Relaxed structures: P63/mmc Mg(10-10) on Pnma GdAlO3(100)

7 cells of Mg(10-10) on 3 of GdAlO3(100), with [0001] along [001]; the film is strained by +1.0% and −0.4% in the plane and −0.2% along its normal. The learned potential PET-MAD placed the film on the substrate, for up to three pairs of terminations. DFT then relaxed up to 6 Å on each side of the interface, with the rest of the substrate held and the rest of the film rigid, and the same atoms of each slab alone.

The interface (Al42Gd42Mg70O126), relaxed in r2SCAN+rVV10:
280
Lattice="5.2143 0 0 0 22.2081 0 0 0 44.8" pbc="T T F"
O 3.56 0.119 6.819
O 3.559 3.584 6.816
O 3.56 7.522 6.819
O 3.559 10.987 6.816
O 3.56 14.925 6.819
O 3.559 18.39 6.816
O 0.436 1.851 7.549
Gd 2.772 5.554 7.498
O 0.436 9.254 7.549
Gd 2.772 12.957 7.498
O 0.436 16.656 7.549
Gd 2.772 20.359 7.498
Al 5.09 0.094 7.816
Al 5.089 3.608 7.815
O 4.982 5.552 7.772
Al 5.09 7.497 7.816
Al 5.089 11.011 7.815
O 4.982 12.955 7.772
Al 5.09 14.899 7.816
Al 5.089 18.413 7.815
O 4.982 20.358 7.772
Gd 2.644 1.854 7.875
Gd 2.644 9.257 7.875
Gd 2.644 16.659 7.875
O 1.509 3.995 8.759
O 1.51 7.107 8.76
O 1.509 11.398 8.759
O 1.51 14.51 8.76
O 1.509 18.801 8.759
O 1.51 21.912 8.76
O 4.163 0.312 9.363
O 4.161 3.387 9.36
O 4.163 7.714 9.363
O 4.161 10.79 9.36
O 4.163 15.117 9.363
O 4.161 18.193 9.36
Gd 0.113 5.552 10.096
Gd 0.113 12.955 10.096
Gd 0.113 20.358 10.096
O 2.172 1.851 10.256
O 2.172 9.254 10.256
O 2.172 16.656 10.256
Al 2.604 0.015 10.351
Al 2.604 3.687 10.352
O 3.027 5.552 10.433
Al 2.604 7.417 10.351
Al 2.604 11.089 10.352
O 3.027 12.955 10.433
Al 2.604 14.82 10.351
Al 2.604 18.492 10.352
O 3.027 20.358 10.433
Gd 5.171 1.851 10.657
Gd 5.171 9.254 10.657
Gd 5.171 16.656 10.657
O 1.098 4.015 11.47
O 1.098 7.088 11.47
O 1.098 11.418 11.47
O 1.098 14.491 11.47
O 1.098 18.82 11.47
O 1.098 21.894 11.47
O 3.677 0.315 11.923
O 3.678 3.386 11.921
O 3.677 7.718 11.923
O 3.678 10.788 11.921
O 3.677 15.12 11.923
O 3.678 18.191 11.921
Gd 2.558 5.552 12.788
Gd 2.558 12.955 12.788
Gd 2.558 20.357 12.788
O 0.397 1.851 12.921
O 0.397 9.253 12.921
O 0.397 16.656 12.921
Al 0 0 13.003
Al 0 3.701 13.003
Al 0 7.403 13.003
Al 0 11.104 13.003
Al 0 14.805 13.003
Al 0 18.507 13.003
O 4.817 5.552 13.085
O 4.817 12.955 13.085
O 4.817 20.357 13.085
Gd 2.657 1.851 13.218
Gd 2.657 9.253 13.218
Gd 2.657 16.656 13.218
O 1.489 4.001 14.133
O 1.489 7.103 14.133
O 1.489 11.404 14.133
O 1.489 14.506 14.133
O 1.489 18.807 14.133
O 1.489 21.908 14.133
O 4.096 0.3 14.512
O 4.096 3.401 14.512
O 4.096 7.703 14.512
O 4.096 10.804 14.512
O 4.096 15.105 14.512
O 4.096 18.207 14.512
Gd 0.05 5.552 15.427
Gd 0.05 12.955 15.427
Gd 0.05 20.357 15.427
Al 2.607 0 15.642
O 2.21 1.851 15.56
Al 2.607 3.701 15.642
Al 2.607 7.403 15.642
O 2.21 9.253 15.56
Al 2.607 11.104 15.642
Al 2.607 14.805 15.642
O 2.21 16.656 15.56
Al 2.607 18.507 15.642
O 3.004 5.552 15.724
O 3.004 12.955 15.724
O 3.004 20.357 15.724
Gd 5.165 1.851 15.857
Gd 5.165 9.253 15.857
Gd 5.165 16.656 15.857
O 1.118 4.001 16.772
O 1.118 7.103 16.772
O 1.118 11.404 16.772
O 1.118 14.506 16.772
O 1.118 18.807 16.772
O 1.118 21.908 16.772
O 3.725 0.3 17.151
O 3.725 3.401 17.151
O 3.725 7.703 17.151
O 3.725 10.804 17.151
O 3.725 15.105 17.151
O 3.725 18.207 17.151
Gd 2.558 5.552 18.066
Gd 2.558 12.955 18.066
Gd 2.558 20.357 18.066
O 0.397 1.851 18.199
O 0.397 9.253 18.199
O 0.397 16.656 18.199
Al 0 0 18.281
Al 0 3.701 18.281
Al 0 7.403 18.281
Al 0 11.104 18.281
Al 0 14.805 18.281
Al 0 18.507 18.281
O 4.817 5.552 18.363
O 4.817 12.955 18.363
O 4.817 20.357 18.363
Gd 2.657 1.851 18.497
Gd 2.657 9.253 18.497
Gd 2.657 16.656 18.497
O 1.508 3.984 19.384
O 1.504 7.104 19.384
O 1.504 11.403 19.384
O 1.508 14.523 19.384
O 1.502 18.817 19.413
O 1.502 21.898 19.413
O 4.112 0.276 19.841
O 4.104 3.398 19.823
O 4.102 7.685 19.809
O 4.102 10.822 19.81
O 4.104 15.108 19.823
O 4.112 18.231 19.841
Gd 0.036 5.555 20.673
Gd 0.036 12.952 20.673
Gd 0.052 20.358 20.663
O 2.223 1.835 20.835
O 2.226 9.253 20.815
O 2.223 16.672 20.835
Al 2.599 3.691 20.933
Al 2.601 7.407 20.92
Al 2.601 11.1 20.921
Al 2.599 14.816 20.933
Al 2.603 0.001 20.962
O 2.988 5.542 21.016
O 2.988 12.965 21.016
Al 2.603 18.506 20.962
Gd 5.154 9.254 21.146
O 3.012 20.357 21.076
Gd 5.162 1.859 21.176
Gd 5.162 16.648 21.176
O 1.068 3.958 21.947
O 1.079 7.137 21.947
O 1.079 11.37 21.947
O 1.068 14.549 21.947
O 1.085 18.81 22.029
O 1.086 21.905 22.029
O 3.67 7.702 22.523
O 3.67 10.806 22.523
O 3.657 0.283 22.605
O 3.679 3.379 22.557
O 3.679 15.128 22.558
O 3.657 18.224 22.606
Gd 2.571 5.583 23.372
Al 0.063 7.351 23.445
Al 0.063 11.156 23.445
Gd 2.571 12.924 23.372
Gd 2.587 20.358 23.419
O 0.329 1.848 23.512
Al 0.075 3.78 23.464
O 4.809 5.563 23.503
O 0.271 9.253 23.455
O 4.809 12.944 23.503
Al 0.075 14.727 23.464
O 0.329 16.659 23.513
Al 0.054 18.54 23.505
Al 0.054 22.175 23.505
O 4.824 20.358 23.703
Gd 2.541 9.254 23.906
Gd 2.606 1.902 24.007
Gd 2.606 16.605 24.007
O 1.526 3.936 24.531
O 1.508 7.245 24.534
O 1.508 11.262 24.534
O 1.526 14.571 24.531
O 1.395 18.725 24.748
O 1.395 21.99 24.748
Mg 0.523 20.358 25.842
Mg 0.715 1.041 26.407
Mg 1.069 4.284 26.405
Mg 1.069 14.224 26.405
Mg 0.713 17.466 26.407
Mg 1.201 7.544 26.453
Mg 1.201 10.965 26.453
Mg 3.605 2.803 27.235
Mg 3.8 9.254 27.16
Mg 3.605 15.704 27.236
Mg 3.402 18.831 27.222
Mg 3.404 21.883 27.224
Mg 3.785 5.999 27.262
Mg 3.785 12.51 27.262
Mg 1.047 2.809 29.104
Mg 1.128 6.003 29.087
Mg 1.118 9.254 29.083
Mg 1.128 12.506 29.087
Mg 1.047 15.7 29.104
Mg 0.951 18.85 29.075
Mg 0.952 21.869 29.077
Mg 3.643 1.273 30.022
Mg 3.689 4.442 30.022
Mg 3.707 7.649 29.985
Mg 3.707 10.86 29.985
Mg 3.689 14.067 30.022
Mg 3.643 17.236 30.021
Mg 3.594 20.358 30.05
Mg 1.064 1.323 31.879
Mg 1.064 4.496 31.879
Mg 1.064 7.668 31.879
Mg 1.064 10.841 31.879
Mg 1.064 14.014 31.879
Mg 1.064 17.186 31.879
Mg 1.064 20.359 31.879
Mg 3.671 2.91 32.784
Mg 3.671 6.082 32.784
Mg 3.671 9.255 32.784
Mg 3.671 12.427 32.784
Mg 3.671 15.6 32.784
Mg 3.671 18.773 32.784
Mg 3.671 21.945 32.784
Mg 1.067 2.91 34.64
Mg 1.067 6.082 34.64
Mg 1.067 9.255 34.64
Mg 1.067 12.427 34.64
Mg 1.067 15.6 34.64
Mg 1.067 18.773 34.64
Mg 1.067 21.945 34.64
Mg 3.674 1.323 35.478
Mg 3.674 4.495 35.478
Mg 3.674 7.668 35.478
Mg 3.674 10.841 35.478
Mg 3.674 14.013 35.478
Mg 3.674 17.186 35.478
Mg 3.674 20.358 35.478
Mg 1.069 1.32 37.41
Mg 1.069 4.493 37.41
Mg 1.069 7.665 37.41
Mg 1.069 10.838 37.41
Mg 1.069 14.01 37.41
Mg 1.069 17.183 37.41
Mg 1.069 20.355 37.41
Mg 3.677 2.907 38.158
Mg 3.677 6.08 38.158
Mg 3.677 9.252 38.158
Mg 3.677 12.425 38.158
Mg 3.677 15.597 38.158
Mg 3.677 18.77 38.158
Mg 3.677 21.943 38.158

The strained slab of P63/mmc Mg(10-10) alone (Mg70), relaxed in r2SCAN+rVV10:
70
Lattice="5.2143 0 0 0 22.2081 0 0 0 25.6" pbc="T T F"
Mg 1.049 1.32 6.985
Mg 1.054 4.494 6.986
Mg 1.056 7.668 6.983
Mg 1.057 10.844 6.984
Mg 1.057 14.013 6.983
Mg 1.055 17.186 6.977
Mg 1.053 20.36 6.981
Mg 3.655 2.911 7.716
Mg 3.661 6.083 7.717
Mg 3.662 9.255 7.717
Mg 3.665 12.427 7.718
Mg 3.666 15.599 7.717
Mg 3.659 18.769 7.716
Mg 3.663 21.943 7.717
Mg 1.055 2.907 9.66
Mg 1.055 6.083 9.66
Mg 1.054 9.256 9.66
Mg 1.054 12.429 9.66
Mg 1.06 15.602 9.658
Mg 1.055 18.77 9.656
Mg 1.058 21.941 9.662
Mg 3.664 1.323 10.484
Mg 3.663 4.494 10.487
Mg 3.659 7.669 10.487
Mg 3.66 10.842 10.487
Mg 3.664 14.014 10.486
Mg 3.662 17.188 10.49
Mg 3.665 20.359 10.485
Mg 1.051 1.322 12.344
Mg 1.051 4.495 12.344
Mg 1.051 7.668 12.344
Mg 1.051 10.84 12.344
Mg 1.051 14.013 12.344
Mg 1.051 17.185 12.344
Mg 1.051 20.358 12.344
Mg 3.658 2.909 13.249
Mg 3.658 6.081 13.249
Mg 3.658 9.254 13.249
Mg 3.658 12.426 13.249
Mg 3.658 15.599 13.249
Mg 3.658 18.771 13.249
Mg 3.658 21.944 13.249
Mg 1.055 2.909 15.105
Mg 1.055 6.081 15.105
Mg 1.055 9.254 15.105
Mg 1.055 12.426 15.105
Mg 1.055 15.599 15.105
Mg 1.055 18.772 15.105
Mg 1.055 21.944 15.105
Mg 3.661 1.322 15.943
Mg 3.661 4.494 15.943
Mg 3.661 7.667 15.943
Mg 3.661 10.84 15.943
Mg 3.661 14.012 15.943
Mg 3.661 17.185 15.943
Mg 3.661 20.357 15.943
Mg 1.056 1.319 17.875
Mg 1.056 4.492 17.875
Mg 1.056 7.664 17.875
Mg 1.056 10.837 17.875
Mg 1.056 14.009 17.875
Mg 1.056 17.182 17.875
Mg 1.056 20.354 17.875
Mg 3.664 2.906 18.623
Mg 3.664 6.079 18.623
Mg 3.664 9.251 18.623
Mg 3.664 12.424 18.623
Mg 3.664 15.596 18.623
Mg 3.664 18.769 18.623
Mg 3.664 21.942 18.623
